Relaxed surfaces of Au3Pt13Zr4 (C2/m)

Miller indices refer to the conventional cell with roughly a = 9.9 Å, b = 5.7 Å, c = 23.4 Å, beta = 90.0°. A slab's termination, or an adsorbate's site, needn't be the most stable one. Unless it was free, the lattice is the bulk crystal's, which may come from another functional.

A (001) slab (6 Au, 26 Pt and 8 Zr atoms), relaxed in RPBE:
40
Lattice="5.7639 0 0 2.8819 5.007 0 0 0 36.217" pbc="T T F"
Au 2.882 1.639 7.388
Au 4.317 4.151 7.485
Au 7.21 4.151 7.485
Pt 5.764 1.603 7.661
Pt 2.882 0.08 9.944
Zr 5.764 0.099 9.937
Pt 4.317 2.596 9.938
Pt 7.211 2.596 9.938
Zr 5.764 3.411 12.177
Pt 1.46 0.918 12.263
Pt 4.303 0.918 12.263
Pt 2.882 3.365 12.258
Zr 5.764 0.064 14.53
Pt 2.882 0.058 14.613
Pt 4.328 2.574 14.609
Pt 7.2 2.574 14.609
Zr 2.882 1.733 16.937
Pt 5.764 1.732 16.939
Pt 4.323 4.236 16.942
Pt 7.205 4.236 16.942
Pt 1.441 0.897 19.275
Pt 4.323 0.897 19.275
Pt 2.882 3.401 19.278
Zr 5.764 3.4 19.28
Pt 2.882 0.068 21.604
Pt 4.318 2.559 21.608
Pt 7.21 2.559 21.608
Zr 5.764 0.062 21.687
Zr 2.882 1.723 24.04
Pt 5.764 1.768 23.959
Pt 4.342 4.215 23.954
Pt 7.185 4.215 23.954
Pt 2.882 0.046 26.273
Zr 5.764 0.027 26.28
Pt 4.329 2.537 26.279
Pt 7.199 2.537 26.279
Pt 2.882 3.53 28.556
Au 1.435 0.983 28.732
Au 4.329 0.983 28.732
Au 5.764 3.495 28.829

A (001) slab with H added as an adsorbate (6 Au, 1 H, 26 Pt and 8 Zr atoms), relaxed in RPBE with the first 32 atoms held:
41
Lattice="5.7639 0 0 2.8819 5.007 0 0 0 36.217" pbc="T T F"
Au 2.882 1.639 6.138
Au 4.317 4.151 6.235
Au 7.21 4.151 6.235
Pt 5.764 1.603 6.411
Pt 2.882 0.08 8.694
Zr 5.764 0.099 8.687
Pt 4.317 2.596 8.688
Pt 7.211 2.596 8.688
Zr 5.764 3.411 10.927
Pt 1.46 0.918 11.013
Pt 4.303 0.918 11.013
Pt 2.882 3.365 11.008
Zr 5.764 0.064 13.28
Pt 2.882 0.058 13.363
Pt 4.328 2.574 13.359
Pt 7.2 2.574 13.359
Zr 2.882 1.733 15.687
Pt 5.764 1.732 15.689
Pt 4.323 4.236 15.692
Pt 7.205 4.236 15.692
Pt 1.441 0.897 18.025
Pt 4.323 0.897 18.025
Pt 2.882 3.401 18.028
Zr 5.764 3.4 18.03
Pt 2.882 0.068 20.354
Zr 5.764 0.062 20.437
Pt 4.318 2.559 20.358
Pt 7.21 2.559 20.358
Pt 5.764 1.768 22.709
Pt 4.342 4.215 22.704
Pt 7.185 4.215 22.704
Zr 2.882 1.723 22.79
Zr 5.766 0.05 24.999
Pt 2.883 0.065 25.021
Pt 4.311 2.585 25.043
Pt 7.22 2.587 25.044
Au 1.44 0.97 27.433
Au 4.336 0.967 27.431
Pt 2.889 3.496 27.393
Au 5.768 3.478 27.621
H 2.887 4.126 28.855

A (001) slab with OH added as an adsorbate (6 Au, 1 H, 1 O, 26 Pt and 8 Zr atoms), relaxed in RPBE with the first 32 atoms held:
42
Lattice="5.7639 0 0 2.8819 5.007 0 0 0 36.217" pbc="T T F"
Au 2.882 1.639 6.138
Au 4.317 4.151 6.235
Au 7.21 4.151 6.235
Pt 5.764 1.603 6.411
Pt 2.882 0.08 8.694
Zr 5.764 0.099 8.687
Pt 4.317 2.596 8.688
Pt 7.211 2.596 8.688
Zr 5.764 3.411 10.927
Pt 1.46 0.918 11.013
Pt 4.303 0.918 11.013
Pt 2.882 3.365 11.008
Zr 5.764 0.064 13.28
Pt 2.882 0.058 13.363
Pt 4.328 2.574 13.359
Pt 7.2 2.574 13.359
Zr 2.882 1.733 15.687
Pt 5.764 1.732 15.689
Pt 4.323 4.236 15.692
Pt 7.205 4.236 15.692
Pt 1.441 0.897 18.025
Pt 4.323 0.897 18.025
Pt 2.882 3.401 18.028
Zr 5.764 3.4 18.03
Pt 2.882 0.068 20.354
Zr 5.764 0.062 20.437
Pt 4.318 2.559 20.358
Pt 7.21 2.559 20.358
Pt 5.764 1.768 22.709
Pt 4.342 4.215 22.704
Pt 7.185 4.215 22.704
Zr 2.882 1.723 22.79
Zr 5.763 0.024 25.017
Pt 2.88 0.052 25.013
Pt 4.306 2.573 25.036
Pt 7.227 2.576 25.043
Au 1.427 0.947 27.421
Au 4.321 0.954 27.414
Pt 2.875 3.45 27.404
Au 5.77 3.454 27.529
O 3.065 3.833 29.409
H 7.936 3.993 29.763

A (001) slab with OH added as an adsorbate (6 Au, 1 H, 1 O, 26 Pt and 8 Zr atoms), relaxed in RPBE with the first 32 atoms held:
42
Lattice="5.7639 0 0 2.8819 5.007 0 0 0 36.217" pbc="T T F"
Au 2.882 1.639 6.138
Au 4.317 4.151 6.235
Au 7.21 4.151 6.235
Pt 5.764 1.603 6.411
Pt 2.882 0.08 8.694
Zr 5.764 0.099 8.687
Pt 4.317 2.596 8.688
Pt 7.211 2.596 8.688
Zr 5.764 3.411 10.927
Pt 1.46 0.918 11.013
Pt 4.303 0.918 11.013
Pt 2.882 3.365 11.008
Zr 5.764 0.064 13.28
Pt 2.882 0.058 13.363
Pt 4.328 2.574 13.359
Pt 7.2 2.574 13.359
Zr 2.882 1.733 15.687
Pt 5.764 1.732 15.689
Pt 4.323 4.236 15.692
Pt 7.205 4.236 15.692
Pt 1.441 0.897 18.025
Pt 4.323 0.897 18.025
Pt 2.882 3.401 18.028
Zr 5.764 3.4 18.03
Pt 2.882 0.068 20.354
Zr 5.764 0.062 20.437
Pt 4.318 2.559 20.358
Pt 7.21 2.559 20.358
Pt 5.764 1.768 22.709
Pt 4.342 4.215 22.704
Pt 7.185 4.215 22.704
Zr 2.882 1.723 22.79
Pt 2.882 0.051 25.016
Pt 4.331 2.534 25.036
Pt 7.197 2.534 25.036
Zr 5.764 0.067 25.057
Pt 2.882 3.58 27.239
Au 1.466 1.035 27.509
Au 4.298 1.035 27.509
Au 5.764 3.495 27.469
O 2.882 1.256 29.392
H 2.882 0.393 29.845
